Relaxed structures from a DFT study of Ge on Si's site next to interstitial H in Si3N4 (P63/m)

They can include metastable forms, forms that only their symmetry keeps from distorting, and reference structures, such as a clean host or a free molecule. Many lattices were held, and may come from another functional. Learned potentials proposed many of the starting structures, and made any amorphous part.

A supercell with the defect (1 Ge, 1 H, 48 N and 35 Si atoms, charge -1), relaxed in r2SCAN:
85
Lattice="3.8027 -6.5865 -5.8122 3.8027 6.5865 -5.8122 7.6055 0 5.8122" pbc="T T T"
N 6.497 2.253 -9.473
N 6.251 -1.966 -9.432
N 10.016 -0.226 -9.418
Si 5.404 -1.515 -7.986
Si 10.092 -1.212 -7.981
N 8.824 1.897 -8.016
Si 7.347 2.735 -8.025
Si 7.827 -2.677 -6.532
N 6.217 -2.013 -6.535
N 10.12 -0.321 -6.535
Ge 8.379 0.574 -6.539
Si 5.18 1.176 -6.544
H 10.596 1.904 -6.526
N 6.496 2.318 -6.539
N 5.169 -4.633 -5.062
Si 3.59 -3.913 -5.084
N 3.81 -2.192 -5.083
N 8.648 -2.213 -5.071
N 11.461 -2.249 -5.057
Si 5.4 -1.518 -5.089
Si 13.027 -1.529 -5.079
Si 10.092 -1.217 -5.092
N 5.218 0.216 -5.092
N 12.844 0.192 -5.082
N 8.83 1.89 -5.062
Si 7.357 2.733 -5.058
N 4.819 4.423 -5.083
N 7.604 4.43 -5.082
Si 6.217 5.455 -5.074
N 10.045 -0.231 -3.658
Si 9.77 1.488 -3.708
N 11.364 2.193 -3.656
Si 5.966 -5.086 -3.556
N 7.575 -4.398 -3.6
N 10.383 -4.421 -3.627
Si 7.815 -2.685 -3.622
N 6.234 -1.962 -3.632
N 2.406 -0.196 -3.631
Si 5.169 1.164 -3.632
Si 12.755 1.166 -3.649
N 3.79 2.198 -3.645
N 6.517 2.232 -3.612
Si 4.028 3.91 -3.626
N 10.041 4.616 -3.644
Si 11.204 -3.914 -2.18
N 3.798 -2.153 -2.188
N 11.419 -2.197 -2.179
N 8.627 -2.135 -2.189
Si 5.398 -1.511 -2.179
Si 2.41 -1.134 -2.178
Si 10.044 -1.149 -2.195
N 5.213 0.215 -2.181
N 12.825 0.218 -2.182
N 8.968 1.906 -2.197
Si 7.404 2.637 -2.183
N 7.656 4.339 -2.198
N 4.845 4.384 -2.177
Si 9.22 5.055 -2.184
Si 9.004 -5.441 -0.726
N 10.419 -4.425 -0.732
N 7.737 -4.321 -0.722
Si 7.833 -2.632 -0.728
N 6.239 -1.946 -0.73
N 2.377 -0.193 -0.722
N 10.031 -0.212 -0.732
Si 5.181 1.157 -0.722
Si 2.202 1.532 -0.708
Si 9.814 1.502 -0.747
N 3.801 2.193 -0.722
N 6.592 2.163 -0.721
N 11.394 2.198 -0.736
Si 11.633 3.909 -0.729
N 10.05 4.612 -0.725
N 8.622 -2.123 0.73
Si 5.4 -1.512 0.723
Si 10.041 -1.147 0.728
N 5.208 0.214 0.732
N 8.981 1.932 0.717
Si 7.405 2.638 0.732
Si 7.817 -2.683 2.164
Si 5.161 1.155 2.194
Si 9.815 1.52 2.178
N 8.616 -2.163 3.622
N 5.231 0.189 3.633
N 8.985 1.97 3.63

A supercell with the defect (1 Ge, 1 H, 48 N and 35 Si atoms, charge -1), relaxed in HSE06:
85
Lattice="3.8027 -6.5865 -5.8122 3.8027 6.5865 -5.8122 7.6055 0 5.8122" pbc="T T T"
N 6.495 2.252 -9.475
N 6.251 -1.967 -9.434
N 10.015 -0.225 -9.42
Si 5.405 -1.516 -7.988
Si 10.093 -1.212 -7.982
N 8.817 1.892 -8.018
Si 7.343 2.735 -8.026
Si 7.828 -2.674 -6.531
N 6.217 -2.013 -6.537
N 10.113 -0.321 -6.536
Ge 8.378 0.575 -6.54
Si 5.181 1.173 -6.543
H 10.6 1.905 -6.522
N 6.494 2.318 -6.539
N 5.17 -4.631 -5.061
Si 3.589 -3.912 -5.084
N 3.811 -2.192 -5.084
N 8.647 -2.212 -5.069
N 11.461 -2.25 -5.058
Si 5.401 -1.519 -5.089
Si 13.027 -1.53 -5.081
Si 10.092 -1.217 -5.092
N 5.218 0.215 -5.09
N 12.843 0.191 -5.083
N 8.824 1.885 -5.061
Si 7.354 2.733 -5.057
N 4.822 4.422 -5.082
N 7.605 4.431 -5.082
Si 6.219 5.455 -5.076
N 10.045 -0.231 -3.659
Si 9.767 1.489 -3.707
N 11.362 2.192 -3.656
Si 5.964 -5.085 -3.556
N 7.573 -4.398 -3.597
N 10.382 -4.42 -3.628
Si 7.816 -2.686 -3.621
N 6.234 -1.963 -3.632
N 2.406 -0.195 -3.632
Si 5.168 1.163 -3.63
Si 12.752 1.165 -3.649
N 3.79 2.198 -3.645
N 6.515 2.233 -3.611
Si 4.029 3.909 -3.626
N 10.042 4.616 -3.645
Si 11.204 -3.913 -2.181
N 3.799 -2.153 -2.189
N 11.42 -2.197 -2.18
N 8.629 -2.136 -2.189
Si 5.399 -1.512 -2.179
Si 2.411 -1.133 -2.178
Si 10.046 -1.148 -2.196
N 5.212 0.215 -2.179
N 12.825 0.218 -2.182
N 8.968 1.908 -2.196
Si 7.403 2.638 -2.183
N 7.657 4.339 -2.198
N 4.844 4.386 -2.177
Si 9.222 5.054 -2.184
Si 9.006 -5.441 -0.725
N 10.421 -4.425 -0.732
N 7.74 -4.32 -0.721
Si 7.836 -2.632 -0.727
N 6.241 -1.946 -0.73
N 2.378 -0.192 -0.723
N 10.03 -0.212 -0.733
Si 5.18 1.157 -0.721
Si 2.203 1.535 -0.707
Si 9.815 1.504 -0.747
N 3.801 2.196 -0.721
N 6.592 2.163 -0.722
N 11.395 2.196 -0.735
Si 11.636 3.906 -0.729
N 10.052 4.61 -0.727
N 8.624 -2.125 0.732
Si 5.401 -1.512 0.722
Si 10.042 -1.146 0.728
N 5.208 0.215 0.733
N 8.981 1.933 0.718
Si 7.405 2.639 0.732
Si 7.819 -2.685 2.164
Si 5.159 1.155 2.196
Si 9.815 1.521 2.178
N 8.619 -2.165 3.623
N 5.231 0.189 3.634
N 8.986 1.971 3.631

A supercell with the defect (1 Ge, 1 H, 48 N and 35 Si atoms, charge -1), relaxed in PBEsol:
85
Lattice="3.8027 -6.5865 -5.8122 3.8027 6.5865 -5.8122 7.6055 0 5.8122" pbc="T T T"
N 6.479 2.256 -9.471
N 6.262 -1.977 -9.431
N 10.029 -0.21 -9.419
Si 5.411 -1.531 -7.986
Si 10.108 -1.192 -7.979
N 8.816 1.894 -8.005
Si 7.335 2.735 -8.024
Si 7.845 -2.671 -6.532
N 6.225 -2.026 -6.535
N 10.135 -0.289 -6.535
Ge 8.355 0.56 -6.54
Si 5.173 1.161 -6.543
H 10.544 1.912 -6.519
N 6.482 2.318 -6.539
N 5.157 -4.624 -5.059
Si 3.57 -3.911 -5.084
N 3.81 -2.193 -5.083
N 8.662 -2.2 -5.071
N 11.463 -2.247 -5.056
Si 5.406 -1.533 -5.087
Si 13.036 -1.542 -5.08
Si 10.106 -1.197 -5.093
N 5.219 0.202 -5.091
N 12.841 0.18 -5.082
N 8.825 1.888 -5.074
Si 7.346 2.734 -5.059
N 4.836 4.431 -5.083
N 7.609 4.431 -5.083
Si 6.233 5.469 -5.075
N 10.057 -0.217 -3.657
Si 9.763 1.502 -3.711
N 11.363 2.192 -3.653
Si 5.959 -5.071 -3.554
N 7.573 -4.395 -3.604
N 10.367 -4.42 -3.628
Si 7.832 -2.686 -3.623
N 6.243 -1.973 -3.631
N 2.413 -0.181 -3.632
Si 5.16 1.153 -3.633
Si 12.745 1.153 -3.648
N 3.791 2.201 -3.645
N 6.502 2.238 -3.613
Si 4.048 3.911 -3.626
N 10.053 4.606 -3.645
Si 11.183 -3.912 -2.178
N 3.801 -2.153 -2.188
N 11.42 -2.197 -2.177
N 8.642 -2.135 -2.188
Si 5.406 -1.523 -2.178
Si 2.423 -1.12 -2.177
Si 10.054 -1.136 -2.194
N 5.21 0.205 -2.182
N 12.828 0.204 -2.181
N 8.959 1.914 -2.2
Si 7.39 2.642 -2.184
N 7.66 4.341 -2.197
N 4.86 4.399 -2.175
Si 9.231 5.043 -2.184
Si 8.976 -5.452 -0.726
N 10.393 -4.425 -0.731
N 7.707 -4.329 -0.722
Si 7.845 -2.64 -0.728
N 6.251 -1.95 -0.73
N 2.387 -0.177 -0.722
N 10.038 -0.198 -0.732
Si 5.172 1.148 -0.723
Si 9.809 1.519 -0.747
Si 2.197 1.551 -0.707
N 3.802 2.2 -0.724
N 6.578 2.164 -0.723
N 11.397 2.197 -0.735
Si 11.654 3.906 -0.729
N 10.063 4.6 -0.726
N 8.635 -2.123 0.728
Si 5.409 -1.523 0.722
Si 10.05 -1.134 0.728
N 5.205 0.204 0.731
N 8.971 1.943 0.717
Si 7.389 2.643 0.732
Si 7.837 -2.688 2.164
Si 5.149 1.144 2.193
Si 9.808 1.537 2.178
N 8.633 -2.158 3.622
N 5.227 0.178 3.632
N 8.973 1.98 3.632

A supercell with the defect (1 Ge, 1 H, 48 N and 35 Si atoms, charge -1), relaxed in RPBE:
85
Lattice="3.8027 -6.5865 -5.8122 3.8027 6.5865 -5.8122 7.6055 0 5.8122" pbc="T T T"
N 6.481 2.255 -9.47
N 6.262 -1.972 -9.43
N 10.025 -0.212 -9.418
Si 5.41 -1.529 -7.986
Si 10.108 -1.195 -7.978
N 8.82 1.898 -8.006
Si 7.339 2.735 -8.025
Si 7.843 -2.673 -6.532
N 6.224 -2.025 -6.535
N 10.141 -0.29 -6.535
Ge 8.342 0.548 -6.54
Si 5.174 1.165 -6.543
H 10.556 1.912 -6.521
N 6.482 2.322 -6.539
N 5.156 -4.63 -5.06
Si 3.572 -3.914 -5.084
N 3.81 -2.194 -5.084
N 8.66 -2.201 -5.071
N 11.465 -2.249 -5.055
Si 5.405 -1.531 -5.088
Si 13.036 -1.539 -5.079
Si 10.106 -1.2 -5.094
N 5.222 0.204 -5.092
N 12.846 0.182 -5.081
N 8.828 1.891 -5.074
Si 7.35 2.734 -5.059
N 4.831 4.434 -5.083
N 7.608 4.432 -5.083
Si 6.229 5.468 -5.074
N 10.054 -0.22 -3.658
Si 9.762 1.498 -3.711
N 11.362 2.192 -3.653
Si 5.958 -5.074 -3.554
N 7.572 -4.395 -3.603
N 10.37 -4.423 -3.627
Si 7.829 -2.685 -3.623
N 6.244 -1.968 -3.632
N 2.41 -0.184 -3.632
Si 5.163 1.155 -3.633
Si 12.746 1.155 -3.647
N 3.789 2.201 -3.645
N 6.504 2.236 -3.614
Si 4.045 3.912 -3.626
N 10.053 4.611 -3.645
Si 11.186 -3.914 -2.178
N 3.802 -2.152 -2.188
N 11.419 -2.198 -2.177
N 8.637 -2.131 -2.188
Si 5.407 -1.521 -2.179
Si 2.42 -1.122 -2.177
Si 10.052 -1.138 -2.194
N 5.216 0.207 -2.182
N 12.831 0.207 -2.181
N 8.957 1.906 -2.199
Si 7.392 2.639 -2.184
N 7.661 4.339 -2.198
N 4.858 4.399 -2.175
Si 9.231 5.045 -2.184
Si 8.979 -5.451 -0.725
N 10.397 -4.428 -0.731
N 7.709 -4.328 -0.722
Si 7.842 -2.637 -0.729
N 6.25 -1.948 -0.73
N 2.382 -0.18 -0.722
N 10.035 -0.201 -0.732
Si 5.174 1.148 -0.723
Si 2.196 1.547 -0.707
Si 9.807 1.514 -0.747
N 3.801 2.197 -0.723
N 6.581 2.162 -0.722
N 11.394 2.198 -0.735
Si 11.65 3.909 -0.729
N 10.062 4.606 -0.725
N 8.63 -2.119 0.728
Si 5.409 -1.52 0.722
Si 10.048 -1.136 0.728
N 5.209 0.206 0.731
N 8.969 1.935 0.717
Si 7.391 2.64 0.732
Si 7.834 -2.686 2.164
Si 5.151 1.145 2.193
Si 9.807 1.533 2.178
N 8.627 -2.154 3.622
N 5.23 0.18 3.632
N 8.972 1.974 3.631
